Relaxed structures: P63/mmc C(0001) on I4/mcm Ta2Ni(211)

22 cells of C(0001) on 3 of Ta2Ni(211), with [10-10] along [11-3]; the film is strained by +0.9% and −0.8% in the plane and +0.3% along its normal. The learned potential PET-MAD placed the film on the substrate, for up to three pairs of terminations. DFT then relaxed up to 6 Å on each side of the interface, with the rest of the substrate held and the rest of the film rigid, and the same atoms of each slab alone.

The strained slab of P63/mmc C(0001) alone (C176), relaxed in r2SCAN+rVV10:
176
Lattice="3.5119 7.6941 0 -11.4429 7.6941 0 0 0 24" pbc="T T F"
C 0.012 0.043 6.897
C 0.595 1.328 6.895
C -1.647 2.376 6.895
C -0.233 2.49 6.897
C -3.884 3.426 6.896
C -2.471 3.541 6.897
C 0.352 3.775 6.895
C 1.766 3.89 6.897
C -6.129 4.474 6.896
C -4.715 4.588 6.897
C -1.884 4.824 6.895
C -0.47 4.941 6.897
C 2.349 5.174 6.895
C -6.951 5.641 6.897
C -4.129 5.872 6.895
C -2.713 5.986 6.897
C 0.11 6.226 6.895
C 1.524 6.339 6.898
C -9.194 6.687 6.898
C -6.366 6.924 6.895
C -4.953 7.038 6.897
C -2.133 7.273 6.895
C -0.719 7.387 6.897
C 2.109 7.624 6.895
C -8.609 7.971 6.895
C -7.195 8.085 6.897
C -4.372 8.323 6.895
C -2.958 8.438 6.897
C -0.132 8.67 6.895
C 1.281 8.787 6.897
C -9.433 9.136 6.897
C -6.613 9.37 6.895
C -5.199 9.486 6.897
C -2.37 9.721 6.895
C -0.956 9.836 6.897
C -8.85 10.421 6.895
C -7.436 10.537 6.897
C -4.612 10.769 6.895
C -3.198 10.883 6.897
C -6.851 11.821 6.895
C -5.436 11.934 6.897
C -7.681 12.982 6.897
C -4.853 13.219 6.895
C -7.096 14.265 6.895
C -0.846 1.136 10.305
C -3.083 2.186 10.306
C -0.257 2.419 10.306
C 1.157 2.536 10.306
C -2.498 3.471 10.306
C -1.084 3.583 10.305
C 1.739 3.82 10.306
C -4.743 4.516 10.306
C -3.328 4.632 10.306
C -0.502 4.87 10.306
C 0.912 4.982 10.306
C -6.98 5.569 10.305
C -5.566 5.681 10.306
C -2.743 5.917 10.306
C -1.328 6.033 10.305
C 1.495 6.267 10.305
C 2.909 6.38 10.306
C -9.221 6.618 10.306
C -7.807 6.731 10.306
C -4.986 6.967 10.306
C -3.571 7.08 10.306
C -0.743 7.317 10.305
C 0.671 7.432 10.306
C 3.493 7.666 10.306
C -10.048 7.781 10.306
C -7.226 8.017 10.306
C -5.813 8.13 10.306
C -2.984 8.364 10.306
C -1.57 8.479 10.306
C 1.253 8.717 10.305
C -9.462 9.065 10.306
C -8.048 9.182 10.306
C -5.222 9.413 10.306
C -3.808 9.53 10.306
C -0.984 9.762 10.306
C -7.461 10.465 10.306
C -6.048 10.578 10.305
C -3.227 10.816 10.306
C -1.812 10.924 10.307
C -8.29 11.626 10.307
C -5.467 11.864 10.306
C -4.053 11.98 10.305
C -7.708 12.911 10.306
C -6.294 13.028 10.306
C -1.635 2.362 13.718
C -0.221 2.476 13.719
C -3.875 3.412 13.718
C -2.462 3.525 13.719
C 0.363 3.761 13.718
C -6.115 4.461 13.718
C -4.702 4.574 13.719
C -1.877 4.81 13.718
C -0.463 4.924 13.719
C -6.942 5.623 13.719
C -4.117 5.86 13.718
C -2.704 5.973 13.719
C 0.121 6.209 13.718
C 1.535 6.323 13.719
C -9.182 6.672 13.719
C -6.357 6.909 13.718
C -4.944 7.022 13.719
C -2.119 7.259 13.718
C -0.706 7.372 13.719
C 2.119 7.608 13.718
C -11.422 7.722 13.719
C -8.598 7.958 13.718
C -7.184 8.072 13.719
C -4.359 8.308 13.718
C -2.946 8.421 13.719
C -0.121 8.658 13.718
C 1.293 8.771 13.719
C -10.838 9.007 13.718
C -9.424 9.121 13.719
C -6.599 9.357 13.718
C -5.186 9.47 13.719
C -2.361 9.707 13.718
C -0.948 9.82 13.719
C -8.84 10.406 13.718
C -7.426 10.52 13.719
C -4.602 10.756 13.718
C -3.188 10.869 13.719
C -9.666 11.569 13.719
C -6.842 11.805 13.718
C -5.428 11.918 13.719
C -9.082 12.854 13.718
C -7.668 12.968 13.719
C -4.844 13.204 13.718
C -7.084 14.253 13.718
C -0.835 1.154 17.224
C -3.075 2.203 17.224
C -0.25 2.439 17.225
C 1.163 2.553 17.224
C -2.49 3.488 17.225
C -1.077 3.602 17.224
C 1.748 3.838 17.225
C -4.73 4.537 17.225
C -3.317 4.652 17.224
C -0.492 4.887 17.225
C 0.921 5.001 17.224
C -6.97 5.586 17.225
C -5.557 5.701 17.224
C -2.732 5.936 17.225
C -1.319 6.051 17.224
C 1.506 6.286 17.225
C 2.919 6.4 17.224
C -9.21 6.636 17.225
C -7.797 6.75 17.224
C -4.972 6.986 17.225
C -3.559 7.1 17.224
C -0.734 7.335 17.225
C 0.679 7.449 17.224
C 3.504 7.685 17.225
C -10.037 7.799 17.224
C -7.212 8.035 17.225
C -5.799 8.149 17.224
C -2.974 8.384 17.225
C -1.561 8.499 17.224
C 1.264 8.734 17.225
C -9.453 9.084 17.225
C -8.039 9.198 17.224
C -5.214 9.434 17.225
C -3.801 9.548 17.224
C -0.976 9.783 17.225
C -7.455 10.483 17.225
C -6.041 10.597 17.224
C -3.216 10.832 17.225
C -1.803 10.947 17.224
C -8.281 11.646 17.224
C -5.456 11.882 17.225
C -4.043 11.996 17.224
C -7.697 12.931 17.225
C -6.283 13.045 17.224

The interface (C176Ni30Ta60), relaxed in r2SCAN+rVV10:
266
Lattice="3.5119 7.6941 0 -11.4429 7.6941 0 0 0 35.84" pbc="T T F"
Ni -0.808 1.242 6.52
Ni -7.266 8.936 6.52
Ni -2.282 8.936 6.52
Ta -3.351 4.657 6.894
Ta 1.634 4.657 6.894
Ta -4.824 12.351 6.894
Ta -6.059 6.683 7.167
Ta -1.074 6.683 7.167
Ta -9.81 9.371 7.224
Ta -4.825 9.371 7.224
Ta 0.16 9.371 7.224
Ta -7.532 14.377 7.167
Ta -0.926 3.6 7.547
Ta -7.384 11.294 7.547
Ta -2.399 11.294 7.547
Ni -8.566 7.12 7.553
Ni -3.581 7.12 7.553
Ni 1.404 7.12 7.553
Ni -4.675 5.393 8.884
Ni 0.31 5.393 8.884
Ni -6.148 13.087 8.884
Ta -0.796 1.193 9.062
Ta -7.254 8.887 9.062
Ta -2.269 8.887 9.062
Ta -3.354 3.164 9.436
Ta -9.812 10.858 9.436
Ta -4.827 10.858 9.436
Ta -7.194 5.835 9.508
Ta -2.209 5.835 9.508
Ta -8.667 13.529 9.508
Ta -9.8 7.805 9.831
Ta -4.815 7.805 9.831
Ta 0.17 7.805 9.831
Ni -0.871 3.628 10.069
Ni -7.329 11.322 10.069
Ni -2.344 11.322 10.069
Ni -2.05 1.878 11.256
Ni -8.508 9.572 11.256
Ni -3.523 9.572 11.256
Ta -4.593 5.411 11.462
Ta 0.392 5.411 11.462
Ta -6.066 13.105 11.462
Ta -7.194 7.385 11.787
Ta -2.21 7.385 11.787
Ta 2.775 7.385 11.787
Ta 0.434 2.331 11.898
Ta -6.024 10.025 11.898
Ta -1.039 10.025 11.898
Ta -2.17 4.304 12.224
Ta -8.619 12.007 12.226
Ta -3.639 11.999 12.233
Ni -9.68 7.837 12.438
Ni -4.703 7.837 12.445
Ni 0.296 7.834 12.458
Ni -0.885 6.098 13.631
Ni -7.346 13.806 13.631
Ni -5.876 6.093 13.654
Ta -8.384 9.607 13.849
Ta -3.396 9.602 13.847
Ta -1.94 1.93 13.887
Ta -4.556 3.903 14.208
Ta 0.46 3.939 14.188
Ta -6.023 11.604 14.165
Ta -3.392 6.537 14.281
Ta -8.364 6.557 14.309
Ta 1.616 6.615 14.362
Ta -10.94 8.54 14.635
Ta -5.965 8.467 14.669
Ta -0.985 8.515 14.669
Ni -2.02 4.339 14.826
Ni -3.49 12.036 14.817
Ni -8.485 12.052 14.802
Ni -4.646 10.278 15.964
Ni -9.691 10.37 15.99
Ni -3.209 2.597 16.058
Ta -0.776 6.164 16.141
Ta -7.235 13.817 16.195
Ta -5.815 6.096 16.363
Ta -8.361 8.144 16.513
Ta -3.41 8.003 16.556
Ta -7.223 10.752 16.639
Ta -0.736 3.157 16.704
Ta 1.617 8.143 16.741
Ta -2.24 10.768 16.739
Ta -3.346 5.037 16.822
Ta -4.896 12.588 16.808
Ta 1.706 5.081 16.887
Ni -10.767 8.634 17.165
Ni -5.841 8.653 17.166
Ni -0.935 8.577 17.255
C -8.025 13.579 18.614
C -6.57 13.674 18.606
C -7.282 6.209 18.702
C -5.032 5.173 18.839
C -5.858 6.336 18.771
C -9.529 7.306 18.784
C -8.114 7.402 18.814
C -3.023 6.58 18.903
C 2.598 7.061 18.908
C -5.275 7.637 18.886
C -8.588 12.284 18.912
C -0.325 0.65 18.977
C -5.622 3.875 19.023
C 1.212 6.949 19.009
C -3.846 7.75 18.988
C -7.521 8.669 18.965
C -9.777 9.727 19.045
C -8.353 9.838 18.959
C -7.758 11.116 18.968
C -6.343 11.23 18.992
C -5.76 12.527 18.988
C -4.354 12.638 19.035
C -1.168 1.826 19.056
C -0.56 3.111 19.086
C 0.85 3.206 19.069
C -1.394 4.265 19.052
C 1.455 4.492 19.112
C -3.625 5.292 19.065
C -0.795 5.555 19.124
C 0.618 5.649 19.059
C -1.603 6.685 19.123
C 0.374 8.122 19.09
C -10.347 8.439 19.096
C -6.104 8.782 19.145
C -3.284 9.025 19.111
C -1.852 9.143 19.13
C -3.527 11.458 19.053
C -2.805 4.137 19.174
C -1.035 7.974 19.181
C 0.953 9.41 19.239
C -5.513 10.058 19.164
C -4.109 10.179 19.205
C -1.269 10.435 19.196
C -3.377 2.858 19.314
C -0.287 0.59 22.339
C 0.294 1.875 22.346
C 1.466 4.437 22.348
C -6.425 5.023 22.321
C -5.011 5.137 22.337
C 2.051 5.72 22.336
C -8.663 6.07 22.301
C -7.25 6.188 22.301
C -4.424 6.421 22.333
C -9.489 7.234 22.298
C -6.664 7.471 22.305
C -5.25 7.585 22.325
C -8.909 8.52 22.31
C -7.495 8.632 22.311
C -4.67 8.872 22.346
C -9.735 9.684 22.33
C -6.912 9.916 22.326
C -5.498 10.035 22.34
C -9.15 10.968 22.333
C -7.737 11.081 22.322
C -4.91 11.318 22.334
C -3.496 11.433 22.345
C -7.152 12.364 22.312
C -5.738 12.481 22.313
C -7.977 13.529 22.312
C -7.393 14.814 22.311
C -1.948 2.921 22.389
C -0.534 3.037 22.37
C -4.187 3.973 22.372
C -2.772 4.086 22.381
C 0.052 4.321 22.365
C -2.185 5.369 22.373
C -0.771 5.486 22.374
C -3.01 6.534 22.357
C -0.188 6.771 22.375
C 1.226 6.885 22.36
C -2.427 7.819 22.37
C -1.013 7.935 22.383
C 1.811 8.169 22.365
C -3.255 8.982 22.363
C -0.432 9.22 22.395
C 0.982 9.33 22.392
C -2.673 10.268 22.367
C -1.259 10.383 22.385
C -0.352 0.431 25.711
C -1.178 1.594 25.71
C -3.418 2.643 25.71
C -0.594 2.88 25.711
C 0.82 2.993 25.71
C -2.834 3.929 25.711
C -1.42 4.042 25.71
C 1.404 4.278 25.711
C -5.074 4.978 25.711
C -3.661 5.091 25.71
C -0.836 5.328 25.711
C 0.578 5.441 25.71
C -7.314 6.027 25.711
C -5.901 6.14 25.71
C -3.076 6.377 25.711
C -1.662 6.49 25.71
C 1.162 6.726 25.711
C 2.576 6.84 25.71
C -9.554 7.076 25.711
C -8.141 7.19 25.71
C -5.316 7.426 25.711
C -3.903 7.539 25.71
C -1.078 7.776 25.711
C 0.336 7.889 25.71
C -10.381 8.239 25.71
C -7.556 8.475 25.711
C -6.143 8.589 25.71
C -3.318 8.825 25.711
C -1.905 8.938 25.71
C 0.92 9.175 25.711
C -9.796 9.524 25.711
C -8.383 9.638 25.71
C -5.558 9.874 25.711
C -4.145 9.988 25.71
C -1.32 10.224 25.711
C -7.798 10.923 25.711
C -6.385 11.037 25.71
C -3.56 11.273 25.711
C -2.147 11.387 25.71
C -8.625 12.086 25.71
C -5.801 12.322 25.711
C -4.387 12.436 25.71
C -8.041 13.371 25.711
C -6.627 13.485 25.71
C -0.323 0.468 29.217
C 0.262 1.753 29.217
C -1.979 2.802 29.217
C -0.565 2.916 29.217
C -4.219 3.851 29.217
C -2.805 3.965 29.217
C 0.019 4.201 29.217
C 1.433 4.315 29.217
C -6.459 4.901 29.217
C -5.046 5.015 29.217
C -2.221 5.25 29.217
C -0.807 5.364 29.217
C 2.018 5.6 29.217
C -8.699 5.95 29.217
C -7.286 6.064 29.217
C -4.461 6.299 29.217
C -3.048 6.414 29.217
C -0.223 6.649 29.217
C 1.191 6.763 29.217
C -9.526 7.113 29.217
C -6.701 7.349 29.217
C -5.288 7.463 29.217
C -2.463 7.698 29.217
C -1.05 7.812 29.217
C 1.775 8.048 29.217
C -8.941 8.398 29.217
C -7.528 8.512 29.217
C -4.703 8.747 29.217
C -3.29 8.862 29.217
C -0.465 9.097 29.217
C 0.948 9.211 29.217
C -9.768 9.561 29.217
C -6.943 9.797 29.217
C -5.53 9.911 29.217
C -2.705 10.146 29.217
C -1.292 10.261 29.217
C -9.183 10.846 29.217
C -7.77 10.96 29.217
C -4.945 11.196 29.217
C -3.532 11.31 29.217
C -7.185 12.245 29.217
C -5.772 12.359 29.217
C -8.012 13.408 29.217
C -7.427 14.693 29.217
